Relaxed structures: amorphous Zr65Cu25Al10

A learned potential made each cell by melting and quenching, and DFT then relaxed it at 0 K.

A cell of the glass, with its volume free (Al10Cu24Zr63), relaxed in r2SCAN:
97
Lattice="12.3918 0 0 0 12.3918 0 0 0 12.3918" pbc="T T T"
Zr 4.213 1.925 0.142
Cu 4.857 11.664 0.27
Zr 10.501 9.718 0.404
Zr 2.72 9.58 0.453
Zr 0.335 11.776 0.535
Cu 8.973 4.053 0.56
Zr 7.155 5.933 0.685
Zr 7.53 10.92 0.733
Al 4.409 4.794 0.936
Cu 6.498 3.441 1.244
Zr 5.491 8.451 1.388
Zr 9.924 0.352 1.57
Cu 11.381 3.011 1.807
Zr 2.425 6.704 1.793
Zr 12.179 7.981 1.755
Zr 1.966 3.326 1.883
Zr 2.986 0.418 2.202
Zr 6.246 0.486 2.365
Zr 10.249 5.607 2.428
Zr 8.544 8.107 2.389
Cu 4.526 10.676 2.628
Zr 8.48 2.597 2.743
Cu 0.345 5.158 2.673
Cu 11.643 10.744 2.674
Cu 4.947 6.021 3.017
Cu 9.356 10.476 3.115
Zr 4.903 2.947 3.289
Zr 1.688 10.038 3.35
Cu 6.899 10.104 3.297
Zr 0.33 1.049 3.359
Cu 3.737 8.419 3.413
Zr 7.551 5.241 3.843
Cu 2.816 4.931 3.95
Cu 6.288 7.818 4.113
Cu 10.912 8.744 4.076
Cu 10.277 1.244 4.283
Cu 2.602 2.419 4.635
Zr 0.672 6.92 4.593
Cu 5.163 0.325 4.698
Cu 0.685 3.935 4.688
Zr 8.105 12.101 4.657
Zr 10.441 3.791 4.83
Al 9.944 6.709 5.27
Zr 5.072 10.142 5.253
Zr 11.403 11.287 5.251
Zr 2.374 12.247 5.366
Zr 7.301 2.521 5.506
Zr 3.92 6.979 5.543
Zr 4.941 4.404 5.698
Zr 8.441 9.291 5.772
Zr 2.278 9.328 6.211
Zr 0.066 1.959 6.53
Zr 6.888 6.627 6.61
Al 9.655 1.164 6.656
Zr 4.604 1.624 6.832
Zr 2.261 4.154 6.906
Zr 11.65 8.668 6.937
Zr 11.998 5.534 7.214
Cu 1.82 6.949 7.296
Zr 6.89 11.769 7.414
Al 0.705 11.312 7.614
Zr 9.797 3.798 7.85
Zr 5.073 8.714 7.941
Zr 9.969 10.996 7.949
Zr 3.788 11.298 7.978
Zr 6.736 3.933 8.12
Zr 9.427 6.949 8.31
Zr 4.275 5.93 8.529
Al 7.807 9.29 8.704
Cu 4.106 3.258 8.826
Zr 2.168 1.247 8.874
Zr 11.615 0.829 9.181
Zr 8.423 1.641 9.216
Al 0.364 3.508 9.301
Zr 2.356 8.665 9.316
Cu 1.405 5.926 9.533
Al 11.924 7.518 9.563
Zr 5.267 0.909 9.881
Cu 11.046 5.154 9.877
Zr 6.838 6.638 9.858
Cu 10.082 9.075 9.972
Cu 7.423 11.437 10.1
Zr 0.23 10.341 10.295
Al 8.628 4.508 10.439
Zr 5.195 9.95 10.687
Zr 5.851 3.937 10.926
Zr 2.744 4.195 11.004
Zr 9.914 11.843 11.033
Al 2.808 11.869 11.089
Zr 4.082 7.069 11.401
Zr 10.502 2.593 11.488
Al 1.097 7.555 11.644
Zr 7.867 8.735 11.597
Zr 1.012 1.92 11.732
Zr 10.085 6.722 11.884
Zr 7.578 1.497 12.077
Zr 0.075 4.943 12.26

A cell of the glass, with its volume free (Al10Cu26Zr67), relaxed in r2SCAN:
103
Lattice="12.6299 0 0 0 12.6299 0 0 0 12.6299" pbc="T T T"
Al 7.686 0.783 0.245
Zr 3.045 10.536 0.223
Zr 10.847 0.794 0.444
Zr 2.818 3.058 0.464
Zr 1.309 0.245 0.729
Zr 8.892 10.728 0.699
Zr 0.892 5.566 0.985
Cu 11.39 7.407 1.105
Zr 5.601 9.528 1.21
Zr 0.171 9.912 1.257
Zr 10.72 4.401 1.396
Zr 3.221 7.405 1.382
Zr 8.423 7.888 1.375
Cu 8.806 2.464 1.665
Cu 6.4 11.972 1.764
Zr 7.747 4.869 1.903
Zr 0.239 2.582 2.211
Zr 4.664 4.71 2.19
Al 3.981 12.252 2.445
Zr 6.059 2.05 2.605
Zr 8.698 0.117 2.935
Al 11.75 12.242 2.872
Cu 2.079 4.716 3.096
Zr 10.45 9.574 3.114
Zr 2.749 9.713 3.074
Al 10.322 6.619 3.18
Zr 6.066 7.224 3.244
Cu 1.548 12.176 3.239
Al 7.535 9.999 3.308
Cu 10.664 1.871 3.411
Zr 0.46 7.464 3.419
Zr 2.954 2.146 3.532
Cu 9.16 3.65 3.935
Cu 8.338 5.972 4.307
Al 6.582 4.27 4.537
Cu 8.651 8.219 4.537
Zr 11.963 4.668 4.588
Zr 3.321 6.63 4.566
Zr 6.035 12.131 4.561
Zr 0.195 10.292 4.925
Cu 4.233 4.159 5.071
Zr 5.07 9.319 5.091
Zr 0.509 1.26 5.163
Zr 10.061 11.764 5.191
Cu 5.213 1.932 5.258
Cu 1.784 4.062 5.421
Zr 3.04 11.961 5.463
Zr 7.881 1.705 5.608
Al 11.176 7.771 5.56
Cu 2.393 8.989 5.659
Zr 10.591 2.159 6.079
Zr 6.296 6.658 6.344
Zr 7.685 9.948 6.343
Zr 8.844 4.66 6.523
Zr 1.031 6.748 6.648
Zr 3.118 2.137 6.927
Cu 9.12 7.61 6.868
Cu 10.638 9.792 7.02
Cu 3.823 7.558 7.146
Cu 11.186 5.648 7.157
Zr 6.033 3.655 7.427
Zr 5.568 0.268 7.497
Zr 11.854 12.27 7.467
Zr 0.236 3.326 7.607
Zr 3.193 4.887 7.735
Zr 1.03 9.64 7.901
Zr 4.16 10.077 7.882
Zr 8.844 12.155 7.862
Zr 1.989 12.579 8.202
Zr 8.984 2.421 8.545
Al 6.464 8.528 8.525
Zr 11.39 7.723 8.787
Cu 8.965 9.355 8.899
Zr 8.346 6.365 9.004
Al 2.445 7.399 9.114
Cu 6.744 10.87 9.232
Cu 0.709 5.596 9.417
Zr 5.332 6.09 9.418
Cu 11.227 10.46 9.431
Zr 10.837 4.543 9.583
Cu 1.746 3.277 9.705
Zr 4.377 2.774 9.853
Cu 7.339 4.051 9.918
Zr 11.693 1.094 10.014
Zr 6.877 1.1 10.104
Zr 4.31 12.039 10.134
Zr 1.186 11.024 10.568
Zr 9.194 11.826 10.714
Zr 4.264 8.839 10.797
Al 2.121 1.189 10.875
Zr 2.917 5.513 11.237
Zr 7.511 8.87 11.213
Cu 11.813 6.161 11.5
Zr 9.361 2.764 11.581
Zr 1.116 8.1 11.571
Zr 10.546 8.736 11.607
Zr 0.056 3.243 11.824
Zr 8.965 5.865 11.847
Cu 6.446 11.39 11.806
Cu 11.564 11.235 11.857
Zr 6.31 3.444 12.308
Zr 4.729 0.867 12.547
Zr 5.912 6.559 12.488

A cell of the glass, with its volume free (Al10Cu24Zr63), relaxed in r2SCAN:
97
Lattice="12.4076 0 0 0 12.4076 0 0 0 12.4076" pbc="T T T"
Zr 9.277 2.691 0.063
Zr 11.841 9.658 0.149
Zr 5.208 2.919 0.155
Zr 2.952 1.107 0.321
Cu 5.299 12.132 0.422
Zr 4.477 9.239 0.649
Zr 4.306 6.139 0.979
Zr 11.967 3.71 1.058
Al 9.326 5.659 1.106
Cu 6.989 10.368 1.086
Cu 1.449 5.703 1.434
Zr 7.409 0.839 1.58
Al 9.816 8.225 1.57
Zr 6.991 7.791 1.738
Zr 1.632 8.532 1.805
Cu 3.502 11.361 1.98
Zr 6.751 4.648 2.111
Zr 10.542 0.773 2.32
Zr 0.81 11.388 2.259
Zr 3.185 3.749 2.393
Al 4.565 1.21 2.721
Zr 1.109 1.616 2.796
Cu 11.451 9.586 2.865
Zr 11.711 6.663 2.96
Zr 8.947 10.605 3.017
Zr 9.383 3.424 3.061
Zr 6.035 11.235 3.536
Cu 6.468 2.477 3.636
Al 5.291 6.574 3.624
Zr 3.922 9.082 3.689
Zr 8.334 6.13 3.958
Zr 2.387 6.384 3.962
Zr 0.061 4.126 4.185
Al 8.342 0.759 4.444
Cu 3.517 2.376 4.653
Zr 2.991 11.951 4.653
Zr 10.068 8.665 4.931
Zr 1.016 9.124 4.876
Zr 6.851 8.577 5.01
Zr 11.207 11.578 5.178
Zr 10.749 2.085 5.461
Zr 5.224 4.458 5.494
Cu 2.406 4.338 5.653
Zr 5.66 1.114 5.794
Zr 10.357 5.766 5.849
Zr 1.282 1.717 5.939
Zr 8.069 3.429 5.893
Zr 8.207 10.816 6.206
Zr 4.823 10.374 6.317
Zr 4.165 7.374 6.396
Cu 1.083 11.436 6.592
Al 7.321 6.081 6.837
Zr 0.826 6.816 6.825
Cu 3.772 2.526 7.122
Cu 8.982 8.028 7.222
Cu 2.288 9.402 7.27
Zr 12.125 4.033 7.392
Zr 11.481 9.547 7.479
Zr 8.256 0.923 7.641
Zr 3.27 0.072 7.955
Zr 11.733 0.694 8.129
Zr 2.986 4.749 8.145
Zr 6.761 8.665 8.359
Cu 6.267 11.441 8.361
Zr 6.244 3.704 8.495
Cu 5.33 6.181 8.514
Cu 5.529 1.243 8.577
Cu 1.642 2.539 8.59
Zr 9.325 3.453 8.819
Zr 10.569 6.641 8.853
Cu 2.97 7.26 8.863
Cu 1.24 11.199 8.992
Cu 7.873 6.172 9.235
Zr 9.15 10.784 9.256
Zr 3.925 9.69 9.436
Al 0.809 5.766 9.623
Zr 0.762 8.726 9.601
Cu 3.848 2.479 9.975
Al 1.652 0.925 10.236
Al 9.938 0.964 10.269
Cu 10.651 8.935 10.333
Cu 11.627 11.261 10.305
Zr 11.742 3.293 10.357
Cu 4.383 0.047 10.532
Al 4.397 4.928 10.612
Zr 7.109 1.218 10.757
Zr 5.499 7.52 10.847
Zr 6.526 10.554 10.852
Cu 9.766 5.184 11.028
Zr 8.488 8.053 11.374
Zr 7.225 4.923 11.472
Zr 2.397 7.326 11.515
Zr 2.041 3.867 11.659
Zr 2.107 10.785 11.693
Zr 11.78 6.562 12.044
Zr 12.177 0.763 12.265
Zr 9.296 11.352 12.316

A cell of the glass, with its volume free (Al10Cu26Zr67), relaxed in r2SCAN:
103
Lattice="12.6457 0 0 0 12.6457 0 0 0 12.6457" pbc="T T T"
Zr 10.699 5.885 0.061
Zr 7.438 5.7 0.344
Al 2.652 6.161 0.327
Zr 4.883 1.141 0.414
Cu 7.568 8.854 0.36
Zr 5.143 10.883 0.472
Cu 0.369 7.071 0.941
Zr 8.445 11.485 0.874
Zr 2.678 9.098 0.953
Zr 11.559 11.596 1.013
Zr 7.751 2.587 1.053
Zr 0.733 4.313 1.289
Al 10.764 3.189 1.392
Zr 4.525 4.23 1.414
Al 2.344 1.911 1.626
Zr 5.167 7.514 1.575
Cu 0.03 1.154 2.292
Cu 3.807 12.349 2.343
Cu 8.919 4.604 2.485
Zr 8.795 7.568 2.45
Al 6.777 9.803 2.527
Zr 11.866 8.793 2.676
Zr 1.477 11.437 2.692
Zr 9.772 0.838 2.785
Zr 6.638 0.152 2.853
Cu 6.673 5.593 2.856
Cu 4.417 2.02 3.112
Zr 2.041 6.682 3.116
Zr 11.356 5.659 3.16
Cu 2.642 3.748 3.493
Zr 4.093 9.619 3.612
Zr 9.336 10.603 3.63
Cu 2.108 1.139 3.993
Cu 1.378 9.201 4.098
Zr 12.626 3.021 4.157
Zr 6.602 3.162 4.174
Zr 4.537 5.758 4.394
Al 9.682 3.179 4.505
Zr 12.149 12.276 4.668
Cu 6.545 10.951 4.771
Zr 6.74 8.212 4.861
Cu 0.073 7.119 5.025
Zr 4.465 12.6 5.035
Zr 8.261 5.623 5.052
Zr 9.813 8.146 5.183
Zr 7.973 0.69 5.579
Zr 3.918 2.821 5.805
Zr 1.745 5.024 5.838
Zr 2.699 7.887 6.089
Zr 2.014 10.919 6.083
Zr 11.057 5.167 6.173
Cu 4.803 10.064 6.243
Cu 8.247 10.266 6.214
Cu 10.091 11.72 6.195
Zr 12.077 9.309 6.289
Zr 1.323 1.415 6.567
Zr 10.963 1.716 6.736
Cu 5.227 7.514 6.811
Zr 5.94 4.919 6.866
Cu 6.306 11.853 7.197
Zr 8.691 3.315 7.323
Al 0.305 6.713 7.739
Zr 8.783 6.909 7.705
Zr 12.231 11.74 7.794
Zr 3.747 12.383 7.946
Zr 6.072 1.892 7.976
Al 9.792 10.013 8.096
Zr 0.346 3.873 8.322
Zr 6.936 9.487 8.328
Zr 3.148 6.091 8.498
Zr 8.721 0.063 8.589
Zr 4.054 9.237 8.644
Zr 3.078 2.688 8.758
Zr 1.317 9.146 8.834
Cu 6.005 6.884 9.001
Cu 4.99 4.339 9.183
Cu 10.5 2.403 9.44
Zr 10.594 5.204 9.377
Zr 11.273 8.235 9.633
Cu 1.805 11.657 9.617
Zr 0.439 1.316 9.764
Zr 7.563 4.687 9.811
Zr 5.632 11.866 10.135
Cu 8.073 2.113 10.168
Cu 3.496 0.815 10.578
Zr 8.495 7.365 10.615
Zr 11.527 11.327 10.623
Zr 8.451 10.57 10.726
Zr 0.656 6.153 10.769
Al 2.924 7.888 10.928
Cu 3.324 10.309 11.026
Zr 5.639 2.743 11.18
Zr 5.742 8.82 11.168
Al 11.952 3.626 11.311
Zr 4.912 5.832 11.326
Zr 2.442 3.349 11.604
Cu 9.309 3.795 11.666
Cu 7.257 0.433 11.797
Zr 9.973 1.147 11.869
Zr 0.482 9.309 12.019
Zr 2.014 12.184 12.37
Al 0.155 1.616 12.627
Zr 10.292 8.926 12.574

A cell of the glass, with its volume free (Al10Cu24Zr63), relaxed in r2SCAN:
97
Lattice="12.3979 0 0 0 12.3979 0 0 0 12.3979" pbc="T T T"
Zr 10.912 5.073 0.006
Zr 6.1 4.495 0.112
Al 8.587 2.652 0.211
Zr 9.217 7.796 0.2
Zr 2.376 7.933 0.634
Zr 11.916 10.473 0.901
Cu 6.116 11.588 1.116
Zr 11.504 2.114 1.24
Cu 2.16 10.554 1.204
Zr 1.192 4.896 1.314
Zr 3.331 2.858 1.467
Cu 8.189 0.484 1.718
Zr 6.059 1.893 1.704
Zr 8.545 5.281 1.818
Zr 11.893 7.533 1.762
Zr 4.853 9.359 2.098
Zr 8.313 10.084 2.081
Zr 4.369 5.932 2.302
Al 6.861 7.448 2.298
Zr 3.759 12.252 2.359
Al 10.189 12.154 2.915
Zr 0.73 12.385 3.136
Zr 8.906 2.546 3.256
Zr 11.251 4.901 3.291
Cu 11.037 9.918 3.354
Zr 6.359 4.27 3.499
Zr 1.771 6.511 3.709
Zr 2.008 9.563 3.727
Cu 11.357 1.81 3.804
Zr 1.435 3.065 3.84
Zr 9.347 7.643 3.831
Zr 6.795 12.158 4.054
Cu 6.889 9.15 4.218
Zr 4.289 1.854 4.428
Cu 12.049 8.103 4.516
Cu 6.826 6.536 4.564
Cu 4.446 10.751 4.621
Zr 4.548 7.923 4.939
Al 8.791 4.972 5.155
Cu 2.452 12.281 5.281
Zr 3.911 4.706 5.366
Zr 9.088 10.227 5.417
Zr 7.095 2.487 5.598
Cu 0.189 0.886 5.652
Zr 0.008 10.47 5.707
Zr 9.779 0.61 5.799
Zr 11.193 3.324 5.874
Cu 1.061 4.826 5.943
Zr 11.267 6.3 6.179
Cu 4.858 0.116 6.492
Zr 1.814 7.883 6.461
Al 6.145 10.183 6.454
Zr 7.838 7.807 6.743
Zr 2.038 2.232 6.941
Al 7.328 0.104 6.969
Zr 6.512 5.288 7.092
Zr 3.287 10.358 7.133
Cu 4.358 7.119 7.446
Zr 4.874 2.658 7.722
Cu 10.793 11.365 7.745
Cu 0.934 12.143 7.668
Zr 10.682 8.665 7.761
Zr 8.89 3.187 7.869
Cu 9.338 5.788 7.901
Al 11.428 1.461 8.003
Zr 2.624 5.136 8.04
Al 0.378 6.978 8.638
Al 0.866 9.79 8.603
Zr 8.323 10.253 8.555
Zr 11.874 4.253 8.702
Zr 5.597 8.827 9.059
Zr 8.878 0.552 9.327
Zr 5.751 12.036 9.28
Cu 0.954 1.901 9.529
Zr 2.891 12.373 9.521
Zr 5.237 5.499 9.781
Zr 8.068 7.487 9.761
Zr 2.85 7.968 9.786
Cu 10.698 6.443 9.905
Zr 11.933 11.884 10.144
Zr 6.526 2.573 10.224
Zr 3.317 3.027 10.457
Zr 8.581 4.744 10.563
Zr 10.735 2.391 10.701
Cu 9.965 9.888 10.688
Zr 1.312 5.602 10.832
Zr 12.174 8.34 11.115
Cu 1.537 10.338 11.148
Zr 7.264 10.15 11.438
Zr 4.115 10.279 11.563
Cu 0.735 3.129 11.668
Cu 7.136 0.529 11.764
Al 4.522 0.763 11.891
Cu 3.634 5.562 12.044
Zr 5.732 7.605 12.041
Zr 9.722 12.196 12.207
Zr 1.548 0.579 12.286

A cell of the glass, with its volume free (Al10Cu26Zr67), relaxed in r2SCAN:
103
Lattice="12.6447 0 0 0 12.6447 0 0 0 12.6447" pbc="T T T"
Cu 3.055 3.847 0.225
Zr 4.246 1.511 0.388
Cu 0.794 2.159 0.39
Cu 2.651 8.42 0.527
Zr 3.61 11.034 0.479
Zr 0.02 7.633 0.584
Zr 11.914 12.177 0.553
Zr 11.986 4.525 0.785
Al 7.589 8.426 0.809
Zr 9.104 3.707 1.134
Cu 6.588 0.085 1.323
Cu 2.171 5.93 1.327
Zr 9.887 6.809 1.636
Zr 10.282 9.722 1.631
Zr 4.95 7.957 1.733
Zr 0.935 9.921 2.145
Al 4.369 4.739 2.158
Zr 6.406 2.569 2.283
Zr 9.098 0.435 2.413
Zr 7.245 5.462 2.429
Zr 11.598 1.924 2.538
Cu 4.612 0.016 2.599
Zr 1.87 0.241 2.579
Zr 1.607 3.556 2.651
Zr 6.398 10.574 2.748
Cu 0.15 6.155 2.824
Cu 3.879 2.27 3.266
Al 3.516 10.346 3.266
Zr 2.375 7.477 3.475
Zr 10.843 4.624 3.569
Zr 11.71 11.589 3.554
Zr 7.619 7.914 3.761
Zr 11.479 8.243 3.976
Al 5.135 6.319 4.179
Zr 9.054 10.562 4.346
Cu 3.19 4.706 4.399
Zr 7.051 0.615 4.52
Zr 8.417 3.193 4.562
Cu 0.08 2.278 4.895
Zr 4.115 12.629 5.14
Zr 5.426 3.439 5.197
Zr 4.852 8.881 5.306
Al 2.505 2.466 5.362
Zr 1.516 9.675 5.361
Zr 10.341 0.813 5.48
Zr 0.608 4.948 5.57
Zr 9.548 6.173 5.687
Zr 1.082 12.607 5.935
Cu 10.826 3.437 6.079
Zr 3.14 6.664 6.166
Al 11.36 10.363 6.21
Zr 6.448 11.044 6.247
Zr 8.47 8.777 6.641
Zr 6.612 6.297 6.676
Zr 12.127 7.555 6.902
Cu 3.221 4.121 7.117
Al 3.403 10.892 7.31
Zr 7.14 1.498 7.461
Al 8.385 4.13 7.592
Zr 9.054 11.686 7.592
Cu 5.61 3.774 7.822
Cu 11.778 12.351 7.784
Zr 3.859 1.53 7.854
Zr 0.717 2.54 7.903
Cu 2.809 8.501 7.88
Zr 11.238 4.952 8.216
Cu 4.478 6.387 8.399
Zr 1.508 5.702 8.497
Zr 5.412 8.802 8.526
Zr 0.641 9.808 8.491
Zr 10.224 1.804 8.553
Al 10.461 9.173 8.669
Zr 8.895 6.747 9.007
Zr 5.627 11.835 9.058
Zr 1.554 12.431 9.131
Cu 6.69 5.046 9.461
Zr 7.908 9.753 9.782
Cu 3.25 10.326 9.793
Zr 3.991 4.543 10.039
Al 8.164 0.363 10.115
Zr 12.222 7.422 10.141
Zr 5.798 2.085 10.205
Zr 10.734 11.511 10.339
Zr 8.693 3.709 10.522
Zr 11.825 3.356 10.598
Zr 2.84 7.797 10.57
Zr 2.295 2.26 10.684
Cu 3.777 12.615 10.747
Cu 12.482 0.858 10.833
Zr 6.269 7.05 11.054
Zr 1.348 5.283 11.449
Cu 10.63 5.742 11.44
Zr 0.736 10.154 11.493
Zr 9.848 8.629 11.599
Zr 5.414 9.622 11.612
Cu 6.028 12.304 11.676
Cu 1.788 0.053 12.238
Zr 10.007 1.427 12.223
Cu 8.348 5.994 12.204
Cu 7.373 1.744 12.396
Zr 6.011 4.254 12.381
Cu 4.029 6.207 12.469
Zr 8.349 11.275 12.533
